Relaxed surfaces of ErInF6 (Fm-3m)

Miller indices refer to the conventional cell with roughly a = 8.5 Å. A slab's termination, or an adsorbate's site, needn't be the most stable one. Unless it was free, the lattice is the bulk crystal's, which may come from another functional.

A (100) slab (3 Er, 18 F and 3 In atoms), relaxed in r2SCAN+rVV10:
24
Lattice="5.9465 0 0 0 5.9465 0 0 0 27.963" pbc="T T F"
F 0 0 7.654
Er 0 0 9.622
F 1.544 1.544 9.675
F 4.403 1.544 9.675
F 1.544 4.403 9.675
F 4.403 4.403 9.675
In 2.973 2.973 9.85
F 0 0 11.89
F 2.973 2.973 11.869
In 0 0 13.981
F 1.467 1.467 13.981
F 4.48 1.467 13.981
Er 2.973 2.973 13.981
F 1.467 4.48 13.981
F 4.48 4.48 13.981
F 0 0 16.072
F 2.973 2.973 16.094
In 2.973 2.973 18.113
Er 0 0 18.341
F 1.544 1.544 18.288
F 4.403 1.544 18.288
F 1.544 4.403 18.288
F 4.403 4.403 18.288
F 0 0 20.309

A (210) slab (12 Er, 72 F and 12 In atoms), relaxed in r2SCAN+rVV10 with the first 36 atoms held:
96
Lattice="10.2997 0 0 -3.4332 15.3539 0 0 0 26.5321" pbc="T T F"
F 10.272 0.012 11.37
F 1.745 3.826 11.401
F 3.405 7.689 11.37
F 5.178 11.503 11.401
F 7.739 1.145 12.295
F 2.589 1.183 12.326
In 3.433 3.071 12.326
F 4.278 4.959 12.326
Er 5.15 6.909 12.326
F 0.872 8.822 12.295
F 6.022 8.86 12.326
In 6.866 10.748 12.326
F -2.589 12.636 12.326
Er -1.717 14.586 12.326
F -0.872 4.996 12.356
F 2.561 12.673 12.356
F 5.122 2.316 13.251
F 6.894 6.129 13.281
F -1.745 9.993 13.251
F 0.028 13.806 13.281
Er 6.866 1.535 14.206
F 2.589 3.448 14.176
F 7.739 3.486 14.206
In 8.583 5.374 14.206
F -0.872 7.262 14.206
F 4.278 7.299 14.237
Er 0 9.212 14.206
F 6.022 11.125 14.176
F 0.872 11.163 14.206
In 1.717 13.051 14.206
F 2.561 14.939 14.206
F -2.589 14.976 14.237
F -0.028 4.619 15.131
F 3.405 12.296 15.131
F 8.611 0.755 15.162
F 1.745 8.432 15.162
F 6.305 6.847 6.877
F -0.561 14.524 6.877
F 6.126 4.307 8.342
F -0.74 11.984 8.342
F 7.543 1.136 8.644
F 1.027 4.563 8.582
In 6.993 6.3 8.589
F 0.677 8.813 8.644
F 4.461 12.24 8.582
In 0.126 13.977 8.589
F 4.68 0.462 8.753
F 8.113 8.139 8.753
Er 5.764 2.324 9.01
Er -1.102 10.001 9.01
F 8.545 5.353 9.444
F 1.679 13.03 9.444
F -0.529 2.578 10.193
F 2.904 10.255 10.193
Er 0.123 4.691 10.346
F 5.966 6.599 10.331
Er 3.556 12.368 10.346
F -0.901 14.276 10.331
F 4.269 2.725 10.43
F 7.703 10.402 10.43
In 8.585 0.957 10.474
F 7.049 2.648 10.546
F 0.852 6.759 10.484
In 1.718 8.634 10.474
F 0.182 10.325 10.546
F 4.285 14.436 10.484
F 0.865 1.686 16.048
F 4.967 5.797 15.986
F 4.298 9.363 16.048
F -1.899 13.474 15.986
F 7.747 5.719 16.103
In 3.432 7.488 16.058
F 0.88 13.396 16.103
In 6.865 15.165 16.058
F 6.05 1.846 16.201
Er 1.594 3.754 16.186
F -0.816 9.522 16.201
Er 5.027 11.431 16.186
F 2.246 5.866 16.339
F 5.679 13.543 16.339
F 3.471 3.092 17.088
F 6.904 10.769 17.088
Er 6.252 6.121 17.522
Er -0.614 13.798 17.522
F 3.903 0.305 17.78
F 7.337 7.982 17.78
In 5.023 2.145 17.944
F 4.473 7.308 17.888
In -1.843 9.821 17.944
F -2.393 14.985 17.888
F 0.689 3.882 17.95
F 4.122 11.559 17.95
F 5.89 4.138 18.19
F -0.976 11.815 18.19
F 5.711 1.598 19.655
F -1.155 9.275 19.655

A (110) slab (4 Er, 24 F and 4 In atoms), relaxed in r2SCAN+rVV10 with the first 12 atoms held:
32
Lattice="5.9465 0 0 0 8.4097 0 0 0 27.2215" pbc="T T F"
In 2.973 0 12.124
F 2.973 2.068 12.124
Er 2.973 4.205 12.124
F 2.973 6.341 12.124
F 1.511 0 13.587
F 4.436 0 13.587
F 1.462 4.205 13.635
F 4.484 4.205 13.635
Er 0 0 15.097
F 0 2.137 15.097
In 0 4.205 15.097
F 0 6.273 15.097
F 0.124 0 7.259
F 5.284 4.205 7.419
Er 0.016 0 9.209
In 0.011 4.205 9.217
F 0.097 2.137 9.446
F 0.097 6.273 9.446
F 1.685 4.205 10.414
F 4.312 0 10.548
F 1.615 0 10.586
F 4.582 4.205 10.745
F 4.338 0 16.477
F 1.358 4.205 16.636
F 4.608 4.205 16.673
F 1.288 0 16.807
F 2.876 2.068 17.775
F 2.876 6.342 17.775
In 2.962 0 18.004
Er 2.958 4.205 18.013
F 3.636 0 19.803
F 2.85 4.205 19.962

A (111) slab (6 Er, 36 F and 6 In atoms), relaxed in r2SCAN+rVV10 with the first 22 atoms held:
48
Lattice="5.9465 0 0 0 10.2997 0 0 0 29.846" pbc="T T F"
F 1.511 0.872 12.495
F 4.436 0.872 12.495
F 2.973 3.405 12.495
F 1.462 6.022 12.495
F 4.484 6.022 12.495
F 0 8.555 12.495
In 2.973 1.717 13.689
In 0 6.866 13.689
F 2.973 0.028 14.883
F 1.511 2.561 14.883
F 4.436 2.561 14.883
F 0 5.178 14.883
F 1.462 7.711 14.883
F 4.484 7.711 14.883
Er 0 3.433 16.117
Er 2.973 8.583 16.117
F 0 1.689 17.351
F 1.511 4.306 17.351
F 4.436 4.306 17.351
F 2.973 6.839 17.351
F 1.462 9.455 17.351
F 4.484 9.455 17.351
F 0.269 3.319 7.151
F 2.891 8.76 7.39
In 5.929 3.311 9.036
In 2.494 8.852 9.273
F 1.621 0.431 9.761
F 4.499 4.478 9.881
F 2.905 6.917 10.034
F 0.643 8.46 10.034
F 5.28 1.757 10.086
F 1.533 4.119 10.051
F 4.108 9.494 10.334
Er 5.936 10.25 11.204
Er 2.98 5.19 11.279
In 5.818 0.061 18.596
In 3.03 5.147 18.579
F 3.948 1.05 18.991
F 4.62 6.109 19.633
F 1.683 6.201 19.737
F 2.804 3.474 19.829
F 4.802 9.028 19.91
F 0.481 1.552 19.959
F 1.373 9.435 20.007
Er 2.528 1.396 20.427
Er 0.153 7.467 20.476
F 3.143 1.224 22.267
F 0.079 7.233 22.397

A (111) slab (6 Er, 36 F and 6 In atoms), relaxed in r2SCAN+rVV10 with the first 18 atoms held:
48
Lattice="5.9465 0 0 0 10.2997 0 0 0 29.846" pbc="T T F"
Er 0 3.433 12.495
Er 2.973 8.583 12.495
F 0 1.689 13.729
F 1.511 4.306 13.729
F 4.436 4.306 13.729
F 2.973 6.839 13.729
F 1.462 9.455 13.729
F 4.484 9.455 13.729
In 0 0 14.923
In 2.973 5.15 14.923
F 1.462 0.844 16.117
F 4.484 0.844 16.117
F 2.973 3.461 16.117
F 1.511 5.994 16.117
F 4.436 5.994 16.117
F 0 8.611 16.117
Er 2.973 1.717 17.351
Er 0 6.866 17.351
F 1.557 0.791 8.787
F 4.389 0.791 8.787
F 1.243 7.923 8.971
F 4.704 7.923 8.971
Er 0 9.726 9.004
F 2.973 3.47 9.07
In 2.973 1.778 10.052
In 0 6.966 10.387
F 0 4.984 10.907
F 0 9.273 10.974
F 2.973 10.168 11.019
F 1.458 2.338 11.369
F 4.489 2.338 11.369
F 1.584 7.196 11.612
F 4.363 7.196 11.612
F 1.584 3.104 18.234
F 4.363 3.104 18.234
F 1.458 7.962 18.477
F 4.489 7.962 18.477
F 2.973 0.132 18.827
F 0 1.026 18.872
F 0 5.315 18.939
In 0 3.333 19.459
In 2.973 8.522 19.794
Er 0 0.574 20.842
F 2.973 6.83 20.776
F 1.243 2.376 20.875
F 4.704 2.376 20.875
F 1.557 9.509 21.059
F 4.389 9.509 21.059

A (100) slab (5 Er, 30 F and 5 In atoms), relaxed in r2SCAN+rVV10 with the first 10 atoms held:
40
Lattice="5.9465 0 0 0 5.9465 0 0 0 36.3726" pbc="T T F"
F 0 0 16.05
F 2.973 2.973 16.118
Er 0 0 18.186
F 1.511 1.511 18.186
F 4.436 1.511 18.186
In 2.973 2.973 18.186
F 1.511 4.436 18.186
F 4.436 4.436 18.186
F 0 0 20.323
F 2.973 2.973 20.255
F 0 0 7.625
Er 0 0 9.591
F 1.544 1.544 9.676
F 4.402 1.544 9.676
F 1.544 4.402 9.676
F 4.402 4.402 9.676
In 2.973 2.973 9.876
F 0 0 11.859
F 2.973 2.973 11.895
In 0 0 13.937
F 1.464 1.464 13.978
F 4.483 1.464 13.978
Er 2.973 2.973 14.021
F 1.464 4.483 13.978
F 4.483 4.483 13.978
In 0 0 22.435
F 1.464 1.464 22.395
F 4.483 1.464 22.395
Er 2.973 2.973 22.352
F 1.464 4.483 22.395
F 4.483 4.483 22.395
F 0 0 24.514
F 2.973 2.973 24.477
In 2.973 2.973 26.497
F 1.544 1.544 26.697
F 4.402 1.544 26.697
F 1.544 4.402 26.697
F 4.402 4.402 26.697
Er 0 0 26.781
F 0 0 28.747
